Relaxed surfaces of Sr3In7Sn4 (Immm)

Miller indices refer to the conventional cell with roughly a = 4.9 Å, b = 11.6 Å, c = 14.2 Å. A slab's termination, or an adsorbate's site, needn't be the most stable one. Unless it was free, the lattice is the bulk crystal's, which may come from another functional.

A (123) slab (28 In, 16 Sn and 12 Sr atoms), relaxed in r2SCAN+rVV10:
56
Lattice="9.6434 0 0 4.4381 14.3239 0 0 0 25.8863" pbc="T T F"
Sn 9.572 9.056 7.63
Sn 4.722 13.808 7.758
In 9.675 2.415 8.344
In 11.497 14.119 8.348
In 2.525 4.318 8.367
Sr 8.466 5.784 8.412
In 9.52 11.877 8.354
In 6.537 2.799 8.567
Sr 3.475 0.909 8.715
Sr 3.399 10.527 8.698
Sn 11.637 7.292 8.805
In 4.979 6.642 8.883
In 6.899 8.974 8.934
Sn 6.602 11.955 9.074
Sn 1.465 2.966 11.008
Sn 10.911 12.509 11.006
In 6.177 1.123 11.158
In 8.177 3.523 11.176
In 10.478 5.879 11.318
Sr 9.791 9.285 11.268
Sr 4.682 4.298 11.445
In 3.74 7.722 11.405
Sr 4.513 14.023 11.412
In 7.381 6.629 11.587
In 6.296 9.706 11.788
In 8.006 12.33 11.783
Sn 3.366 10.63 12.097
Sn 3.366 0.958 12.2
Sn 7.657 1.741 13.687
Sn 2.452 6.393 13.789
In 7.456 4.693 14.104
In 9.166 7.318 14.099
In 8.08 10.394 14.299
Sr 10.78 12.725 14.441
Sr 1.305 3.001 14.475
In 11.721 9.301 14.482
Sr 5.671 7.739 14.619
In 4.984 11.144 14.568
In 4.847 1.576 14.728
In 7.285 13.5 14.711
Sn 4.551 4.514 14.88
Sn 13.997 14.057 14.878
Sn 8.859 5.068 16.812
In 8.563 8.05 16.953
In 10.483 10.381 17.004
Sn 3.825 9.732 17.082
Sr 7.549 1.79 17.171
Sr 2.419 6.496 17.188
In 8.925 14.225 17.319
In 1.349 0.285 17.543
In 3.965 2.904 17.538
In 5.942 5.146 17.532
Sr 6.996 11.239 17.474
In 12.937 12.705 17.519
Sn 1.097 3.215 18.128
Sn 5.89 7.967 18.257

A (123) slab (42 In, 24 Sn and 18 Sr atoms), relaxed in r2SCAN+rVV10:
84
Lattice="9.6434 0 0 4.4381 14.3239 0 0 0 31.7341" pbc="T T F"
Sn 9.496 9.067 7.653
Sn 4.573 13.85 7.726
In 9.337 11.914 8.246
In 9.563 2.442 8.3
In 2.527 4.343 8.333
In 11.344 14.195 8.288
Sr 8.446 5.813 8.392
In 6.397 2.879 8.603
Sr 12.897 10.584 8.627
Sr 3.367 0.902 8.751
Sn 11.616 7.323 8.798
In 4.973 6.586 8.927
In 6.827 8.983 8.946
Sn 6.432 11.989 9.072
Sn 1.413 2.985 10.925
Sn 10.796 12.514 10.863
In 6.005 1.115 11.185
In 8.119 3.489 11.158
In 10.477 5.876 11.287
Sr 9.725 9.261 11.277
In 3.722 7.806 11.385
Sr 4.422 14.055 11.403
Sr 4.577 4.316 11.598
In 7.315 6.585 11.558
In 7.916 12.37 11.728
In 6.282 9.771 11.832
Sn 12.949 10.727 12.019
Sn 3.18 1.005 12.325
Sn 7.642 1.693 13.648
Sn 2.479 6.424 13.772
In 9.169 7.099 14.045
In 7.219 4.613 14.05
Sr 10.905 12.751 14.246
Sr 1.211 3.158 14.415
In 11.523 9.311 14.367
In 8.355 10.172 14.421
In 5.06 11.205 14.405
Sr 5.675 7.735 14.619
In 7.459 13.265 14.706
In 4.849 1.52 14.785
Sn 4.496 14.133 14.942
Sn 4.428 4.467 15.193
Sn 8.875 5.199 16.541
Sn 3.601 9.856 16.792
In 8.454 8.146 16.95
In 10.282 10.724 17.028
Sr 7.627 1.931 17.115
Sr 2.448 6.508 17.319
In 12.681 12.785 17.329
In 9.386 13.817 17.313
In 1.78 0.354 17.368
Sr 6.836 11.239 17.488
In 4.134 2.566 17.689
In 6.084 5.052 17.684
Sn 1.18 3.242 17.962
Sn 5.661 7.973 18.086
Sn 10.123 8.661 19.409
Sn 4.792 13.262 19.715
In 11.459 14.218 19.902
In 9.825 11.62 20.006
Sr 8.726 5.349 20.136
In 5.988 3.081 20.176
In 9.581 1.859 20.349
Sr 3.675 9.935 20.331
In 2.826 3.789 20.447
Sr 3.578 0.404 20.457
In 7.298 8.55 20.549
In 5.184 6.177 20.576
Sn 2.246 6.681 20.81
Sn 6.945 11.475 20.871
Sn 11.309 12 22.662
In 6.476 0.683 22.788
In 8.33 3.08 22.807
Sn 1.687 2.342 22.936
Sr 9.935 8.764 22.983
In 6.906 6.786 23.131
Sr 4.843 13.405 23.107
Sr 4.857 3.853 23.343
In 10.776 5.322 23.401
In 3.74 7.223 23.434
In 6.397 9.794 23.446
In 8.404 12.075 23.488
Sn 3.524 10.139 24.008
Sn 3.806 0.598 24.081

A (132) slab (56 In, 32 Sn and 24 Sr atoms), relaxed in r2SCAN+rVV10:
112
Lattice="14.9957 0 0 1.6203 19.2187 0 0 0 26.6112" pbc="T T F"
In 10.367 17.567 7.939
In 9.445 7.867 7.993
Sn 12.022 9.422 8.155
Sr 16.326 18.77 8.297
Sn 12.941 19.146 8.311
Sn 1.943 12.512 8.705
Sn 1.11 2.666 8.898
Sr 7.235 16.293 8.947
Sr 6.321 6.631 8.967
In 12.397 6.571 8.973
In 13.262 16.235 8.991
In 3.644 4.226 9.14
In 4.521 13.905 9.073
In 7.454 12.784 9.239
In 6.607 3.164 9.293
In 15.258 5.578 9.312
Sr 13.474 12.735 9.321
In 10.274 14.398 9.289
In 16.112 15.305 9.305
In 9.436 4.792 9.374
Sn 2.849 7.174 9.425
Sn 3.817 16.844 9.442
Sr 12.675 3.196 9.589
Sn 6.889 0.191 9.748
Sn 7.647 9.787 9.745
In 10.292 11.191 9.825
In 9.498 1.652 9.949
Sr 4.303 10.316 10.561
Sr 3.519 0.702 10.734
In 13.446 9.075 10.758
Sn 15.87 10.851 10.903
In 14.148 18.708 11.034
Sn 15.041 1.226 11.259
Sr 10.206 7.765 11.534
Sr 10.998 17.38 11.56
In 7.585 5.223 11.838
In 1.079 7.744 11.758
Sn 5.813 13.471 11.793
In 8.428 14.87 11.791
In 1.889 17.329 11.787
Sn 4.981 3.771 11.869
In 13.391 6.001 11.925
In 14.166 15.564 11.925
In 4.07 6.646 12.094
Sn 6.714 8.175 12.066
In 11.405 13.771 12.128
In 4.921 16.344 12.141
Sn 7.563 17.823 12.112
In 10.643 4.245 12.233
Sr 2.371 13.83 12.196
Sr 1.536 4.233 12.314
Sn 11.654 10.766 12.536
Sn 10.766 1.24 12.726
In 14.145 12.428 12.789
In 13.314 2.83 13.085
Sr 8.171 11.297 13.208
Sr 7.296 1.651 13.403
In 2.153 10.118 13.526
In 1.322 0.521 13.823
Sn 4.701 11.708 13.885
Sn 3.813 2.182 14.075
Sr 13.931 8.715 14.298
In 4.824 8.703 14.378
Sr 14.717 18.337 14.416
Sn 8.753 4.773 14.545
In 11.397 6.302 14.517
Sn 9.524 14.344 14.499
In 12.167 15.823 14.47
In 5.683 18.396 14.483
In 2.076 6.947 14.686
Sn 10.486 9.178 14.742
In 2.922 16.603 14.686
In 7.882 7.725 14.773
In 15.198 14.838 14.824
In 8.659 17.297 14.82
Sn 11.274 18.695 14.819
In 14.389 5.204 14.853
Sr 5.262 5.184 15.077
Sr 6.09 14.786 15.051
Sn 15.422 11.722 15.352
In 2.94 13.459 15.577
Sn 14.592 2.097 15.708
In 2.021 3.873 15.853
Sr 11.948 12.246 15.877
Sr 11.165 2.632 16.051
In 5.969 11.297 16.662
In 5.175 1.757 16.787
Sn 7.82 3.161 16.867
Sn 8.578 12.758 16.863
Sr 2.793 9.752 17.022
Sn 12.618 5.774 17.186
In 6.031 8.156 17.238
Sn 13.271 15.322 17.17
Sr 1.994 0.213 17.29
In 15.205 7.37 17.299
In 8.86 9.784 17.318
In 15.971 16.862 17.306
In 6.813 17.769 17.322
In 8.013 0.164 17.372
In 11.823 8.722 17.471
In 12.567 18.262 17.538
Sr 9.146 6.317 17.644
In 3.07 6.377 17.639
In 3.825 15.932 17.62
Sn 14.357 10.282 17.713
Sr 9.852 15.874 17.664
Sn 13.524 0.436 17.906
Sn 4.146 13.021 18.3
Sr 15.758 13.397 18.314
Sn 3.445 3.527 18.456
In 6.022 5.081 18.618
In 6.721 14.599 18.673

A (130) slab (28 In, 16 Sn and 12 Sr atoms), relaxed in r2SCAN+rVV10 with the first 22 atoms held:
56
Lattice="11.7027 0 0 2.9163 11.3335 0 0 0 26.7188" pbc="T T F"
In 0.031 0.024 11.174
In 9.211 4.479 12.035
In 6.633 7.804 12.035
Sn 6.889 2.556 12.118
Sn 4.192 6.035 12.118
Sr 3.35 2.597 12.482
Sr 12.343 6.093 12.482
Sr 8.977 10.435 12.482
Sn 11.514 2.638 12.846
Sn 5.424 10.493 12.846
In 9.193 0.716 12.929
In 2.984 8.724 12.929
In 6.67 5.171 13.79
In 9.251 7.172 14.005
In 11.832 9.173 14.219
In 6.393 2.295 15.08
In 3.816 5.62 15.08
Sn 4.072 0.372 15.163
Sn 1.375 3.851 15.163
Sr 0.533 0.413 15.527
Sr 9.526 3.909 15.527
Sr 6.159 8.251 15.527
In 12.537 9.72 7.942
In 3.194 2.476 8.116
In 0.743 0.576 8.266
In 12.278 6.879 8.911
In 9.722 10.177 8.911
Sn 9.93 4.998 9.151
Sn 7.314 8.371 9.151
Sr 9.113 1.511 9.516
Sr 3.735 8.449 9.516
Sn 5.658 1.521 9.628
Sn 2.883 5.101 9.628
Sr 6.433 4.987 9.673
In 12.235 3.219 9.94
In 6.166 11.047 9.94
In 9.663 7.491 10.827
In 12.115 9.393 11.041
Sn 8.701 0.476 15.824
Sn 2.629 8.308 15.824
In 11.872 6.479 15.94
In 9.233 9.883 15.94
In 8.797 6.82 17.09
In 6.164 4.779 17.172
In 3.439 2.666 17.268
In 12.23 3.317 18.082
In 6.26 11.018 18.082
Sr 12.065 9.353 18.23
Sn 9.981 1.46 18.286
Sn 3.901 9.302 18.286
Sr 6.512 1.448 18.372
Sr 3.025 5.945 18.372
Sn 11.112 6.007 18.82
Sn 8.587 9.264 18.82
In 8.671 4.184 19.062
In 6.212 7.355 19.062

A (132) slab (28 In, 16 Sn and 12 Sr atoms), relaxed in r2SCAN+rVV10 with the first 24 atoms held:
56
Lattice="9.6434 0 0 -1.2598 14.9427 0 0 0 26.2" pbc="T T F"
Sn 8.386 0.064 11.028
Sr 1.01 9.562 11.577
In 1.749 0.489 11.707
Sn 5.348 4.71 11.698
In 3.671 7.215 11.736
In 2.482 12.843 11.904
In 2.553 3.528 12.072
Sn 0.876 6.033 12.11
In 4.475 10.254 12.102
Sr 5.215 1.181 12.232
Sn 7.482 10.679 12.78
In 5.66 13.079 12.894
Sr 7.364 7.162 13.306
In 9.069 1.245 13.717
Sn 7.247 3.645 13.831
Sr -0.13 13.143 14.379
In 0.61 4.071 14.51
Sn 4.209 8.291 14.501
In 2.532 10.797 14.539
In 2.603 1.482 14.707
In 1.414 7.109 14.875
Sn -0.263 9.614 14.913
In 3.336 13.835 14.904
Sr 4.076 4.763 15.035
In 0.798 8.853 7.973
Sn 8.689 11.282 8.231
Sr -0.794 14.69 8.191
Sn 6.748 0.94 8.714
Sr 2.39 5.87 8.917
In 5.071 3.396 8.952
In 1.896 11.871 8.965
In 5.848 6.457 9.175
In 3.945 9.108 9.214
In 2.714 14.799 9.233
Sn 2.226 2.386 9.336
Sr 5.328 12.411 9.468
Sn 8.789 6.912 9.8
In 7.124 9.406 9.982
Sr 8.618 3.496 10.595
In -0.663 12.556 10.971
Sn 6.345 14.334 15.581
In 5.736 1.741 15.7
Sr 6.141 10.9 16.034
In 7.557 4.95 16.609
Sn 5.971 7.49 16.788
Sr 9.317 1.919 17.237
Sn 2.963 12.044 17.247
In 1.161 14.508 17.287
In 1.118 5.239 17.398
In 8.917 7.904 17.447
In 3.147 2.499 17.617
In 0.105 11.005 17.569
Sr 2.716 8.548 17.671
Sn 8.067 13.416 17.818
Sn 5.99 3.092 18.355
In 4.258 5.523 18.532

A (141) slab (35 In, 20 Sn and 15 Sr atoms), relaxed in r2SCAN+rVV10 with the first 25 atoms held:
70
Lattice="11.7027 0 0 5.9693 13.8563 0 0 0 28.2212" pbc="T T F"
Sr 5.961 11.81 12.681
In 11.671 13.577 12.741
In 9.388 3.377 12.801
Sn 14.112 11.833 13.049
Sn 6.79 8.36 13.085
In 11.969 1.471 13.45
In 9.112 6.466 13.427
Sr 14.954 8.4 13.45
In 9.094 10.333 13.472
Sn 4.093 4.966 13.85
Sn 11.415 8.44 13.814
In 8.817 13.423 14.098
In 6.534 3.222 14.158
Sr 12.244 4.989 14.218
Sr 8.877 0.753 15.172
In 2.885 2.521 15.232
In 6.571 6.176 15.291
Sn 5.325 0.777 15.54
Sn 15.676 11.159 15.576
In 9.152 4.271 15.94
In 6.294 9.266 15.918
Sr 12.137 11.199 15.94
In 6.276 13.133 15.962
Sn 12.979 7.766 16.341
Sn 8.598 11.239 16.304
In 9.523 11.675 8.014
Sr 12.205 5.966 8.211
Sn 12.764 2.573 8.291
In 3.45 0.792 8.452
In 3.476 4.442 8.637
Sn 5.801 2.661 8.747
In 12.379 9.473 8.841
Sn 15.993 13.111 8.938
Sr 9.326 2.574 8.964
In 6.704 11.396 9.025
In 14.983 7.637 9.131
Sr 12.412 13.108 9.333
Sr 8.981 9.021 10.25
In 14.847 10.718 10.278
In 0.664 0.485 10.43
Sn 5.58 8.976 10.386
Sn 9.675 5.573 10.582
In 12.06 3.69 11.031
In 9.117 12.588 11.002
Sr 6.193 5.537 11.077
In 12.052 7.442 11.164
Sn 6.912 2.094 11.423
Sn 2.672 5.629 11.38
In 9.377 0.356 11.716
Sr 3.401 2.237 11.739
In 11.691 10.621 11.671
In 11.658 2.392 16.476
Sr 9.473 7.824 16.599
In 3.563 5.989 16.715
Sr 5.89 3.586 17.58
In 11.66 5.396 17.744
Sn 2.301 3.598 18.017
Sn 6.572 0.205 18.185
Sr 3.06 0.264 18.157
In 14.999 9.213 18.249
In 14.926 12.347 18.233
In 5.949 7.29 18.275
In 8.91 2.161 18.431
Sn 11.262 0.375 18.719
Sn 9.895 10.8 18.848
In 8.563 5.215 18.873
Sr 6.335 10.819 18.936
In 12.085 8.826 19.095
In 8.429 8.325 19.981
Sn 10.725 6.5 20.376

A (121) slab (21 In, 12 Sn and 9 Sr atoms), relaxed in r2SCAN+rVV10:
42
Lattice="9.6434 0 0 -0.1202 11.7021 0 0 0 25.5799" pbc="T T F"
In 9.422 11.264 7.846
Sn 1.389 4.593 8.036
In 4.308 5.421 7.952
Sr 1.35 8.052 8.259
In 4.827 8.381 8.715
Sn 7.786 1.92 8.825
Sn 7.743 8.909 9.247
Sr 7.662 5.352 9.359
In 2.96 11.092 9.401
In 1.059 2.141 9.594
In 6.057 11.324 9.926
Sr 4.41 2.716 10.284
In 1.556 5.166 10.865
Sn 4.335 6.225 10.873
Sn 9.442 7.65 11.336
In 2.67 8.709 11.359
Sr 9.454 11.18 11.533
In 7.99 2.563 11.762
In 3.263 11.657 12.424
Sn 6.22 4.873 12.646
In 1.463 2.566 12.79
Sr 6.225 8.417 12.79
Sn 6.349 0.259 12.934
In 9.186 5.176 13.156
In 4.579 2.569 13.818
Sr 2.996 5.653 14.047
In 0.136 8.125 14.221
Sn 3.007 9.184 14.244
Sn 8.115 10.609 14.707
In 1.25 11.668 14.715
Sr 8.159 2.416 15.295
In 6.393 5.51 15.653
In 1.867 2.991 15.986
In 9.489 5.741 16.179
Sr 4.787 11.482 16.221
Sn 4.706 7.924 16.333
Sn 4.783 3.211 16.755
In 7.622 8.452 16.865
Sr 1.456 8.782 17.321
Sn 1.537 0.539 17.544
In 8.142 11.412 17.628
In 3.027 5.57 17.734

A (100) slab (35 In, 20 Sn and 15 Sr atoms), relaxed in r2SCAN+rVV10:
70
Lattice="12.0146 0 0 0 14.3405 0 0 0 24.7764" pbc="T T F"
In 3.173 2.092 7.37
In 8.841 2.092 7.37
In 3.173 12.249 7.37
In 8.841 12.249 7.37
In 6.007 0 7.544
In 2.612 7.17 7.483
In 9.403 7.17 7.483
Sn 4.489 4.841 7.61
Sn 7.526 4.841 7.61
Sn 4.489 9.499 7.61
Sn 7.526 9.499 7.61
Sr 0 0 7.787
Sr 0 4.656 7.755
Sr 0 9.684 7.755
In 3.706 0 9.77
In 8.308 0 9.77
Sn 1.499 2.252 9.997
Sn 10.516 2.252 9.997
Sr 6.007 2.743 10.027
In 2.7 5.068 9.995
In 9.314 5.068 9.995
Sr 6.007 7.17 10.024
In 2.7 9.273 9.995
In 9.314 9.273 9.995
Sr 6.007 11.597 10.027
Sn 1.499 12.089 9.997
Sn 10.516 12.089 9.997
In 0 7.17 10.099
Sr 0 0 12.388
In 6.007 0 12.388
In 3.341 1.906 12.388
In 8.674 1.906 12.388
Sr 0 4.414 12.388
Sn 4.458 4.87 12.388
Sn 7.557 4.87 12.388
In 2.342 7.17 12.388
In 9.673 7.17 12.388
Sn 4.458 9.47 12.388
Sn 7.557 9.47 12.388
Sr 0 9.926 12.388
In 3.341 12.435 12.388
In 8.674 12.435 12.388
Sr 6.007 2.743 14.749
In 0 7.17 14.677
Sr 6.007 11.597 14.749
Sn 1.499 2.252 14.779
Sn 10.516 2.252 14.779
In 2.7 5.068 14.782
In 9.314 5.068 14.782
Sr 6.007 7.17 14.753
In 2.7 9.273 14.782
In 9.314 9.273 14.782
Sn 1.499 12.089 14.779
Sn 10.516 12.089 14.779
In 3.706 0 15.006
In 8.308 0 15.006
Sr 0 0 16.99
Sr 0 4.656 17.021
Sr 0 9.684 17.021
In 6.007 0 17.232
Sn 4.489 4.841 17.166
Sn 7.526 4.841 17.166
Sn 4.489 9.499 17.166
Sn 7.526 9.499 17.166
In 2.612 7.17 17.293
In 9.403 7.17 17.293
In 3.173 2.092 17.406
In 8.841 2.092 17.406
In 3.173 12.249 17.406
In 8.841 12.249 17.406

A (130) slab (56 In, 32 Sn and 24 Sr atoms), relaxed in r2SCAN+rVV10 with the first 50 atoms held:
112
Lattice="11.7027 0 0 5.8702 22.6671 0 0 0 27.5803" pbc="T T F"
In 3.043 0.303 11.821
In 9.252 8.311 11.821
In 11.83 11.636 11.821
In 6.336 19.645 11.821
Sn 0.722 2.225 11.904
Sn 6.812 10.08 11.904
Sn 9.508 13.559 11.904
Sn 15.598 21.413 11.904
Sr 8.886 2.184 12.268
Sr 11.596 5.68 12.268
Sr 3.259 10.022 12.268
Sr 5.969 13.518 12.268
Sr 8.679 17.013 12.268
Sr 12.046 21.356 12.268
Sn 5.346 2.143 12.632
Sn 8.043 5.622 12.632
Sn 14.133 13.477 12.632
Sn 5.127 16.955 12.632
In 3.025 4.066 12.714
In 5.603 7.391 12.714
In 11.812 15.399 12.714
In 14.389 18.724 12.714
In 9.289 10.944 13.576
In 6.373 22.278 13.576
In 11.87 8.943 13.79
In 8.954 20.276 13.79
In 2.749 6.942 14.005
In 11.535 18.275 14.005
Sn 6.911 0.93 14.949
In 11.929 2.487 14.866
Sn 9.608 4.409 14.949
In 6.435 10.495 14.866
Sn 3.994 12.264 14.949
In 9.012 13.82 14.866
Sn 6.691 15.743 14.949
In 15.221 21.829 14.866
Sr 3.358 0.873 15.313
Sr 6.068 4.368 15.313
Sr 8.778 7.864 15.313
Sr 12.145 12.206 15.313
Sr 14.855 15.702 15.313
Sr 5.862 19.197 15.313
Sn 2.529 4.327 15.677
Sn 5.226 7.806 15.677
Sn 11.316 15.661 15.677
Sn 14.013 19.139 15.677
In 11.911 6.25 15.759
In 2.786 9.575 15.759
In 8.994 17.583 15.759
In 11.572 20.908 15.759
In 8.535 2.457 7.982
In 5.879 13.591 8.019
In 15.175 15.467 8.109
In 3.114 9.054 8.645
In 9.519 17.378 8.622
In 11.937 20.505 8.638
In 12.452 6.015 8.66
Sn 9.954 7.786 8.942
Sn 7.012 19.101 8.947
Sn 9.606 22.453 8.93
Sn 12.525 11.09 8.964
Sr 11.807 14.693 9.288
Sr 15.08 18.925 9.292
Sn 11.177 3.247 9.432
Sr 2.927 3.252 9.397
Sr 6.368 7.668 9.398
Sn 5.47 10.955 9.432
Sn 8.348 14.626 9.418
Sn 14.313 22.359 9.425
Sr 9.028 11.157 9.465
Sr 6.126 22.457 9.484
In 6.07 1.455 9.719
In 8.885 5.107 9.711
In 14.857 12.827 9.733
In 5.949 16.408 9.736
In 5.987 4.431 10.572
In 9.338 19.983 10.648
In 3.23 6.556 10.701
In 12.296 8.609 10.664
In 11.879 18.019 10.664
In 14.462 16.008 11.051
In 6.362 13.211 16.53
In 11.486 9.236 16.933
In 8.945 11.2 16.916
In 8.528 20.61 16.916
In 5.891 22.664 16.879
In 8.967 2.121 17.008
In 14.875 12.811 17.844
In 5.967 16.392 17.848
In 6.069 1.445 17.869
In 8.883 5.097 17.862
Sn 3.777 3.306 18.148
Sr 2.996 6.762 18.096
Sr 11.796 18.062 18.115
Sn 15.354 18.264 18.148
Sr 12.027 3.3 18.183
Sn 6.511 6.86 18.155
Sn 12.476 14.594 18.162
Sr 14.457 21.551 18.182
Sr 5.744 10.294 18.289
Sr 9.017 14.526 18.292
Sn 13.812 10.118 18.633
Sn 8.299 18.13 18.617
Sn 10.87 21.433 18.638
Sn 11.218 6.766 18.65
In 2.502 0.537 18.92
In 8.887 8.714 18.942
In 6.007 20.166 18.935
In 11.306 11.841 18.959
In 5.649 13.752 19.472
In 6.419 4.095 19.598
In 14.945 15.628 19.561
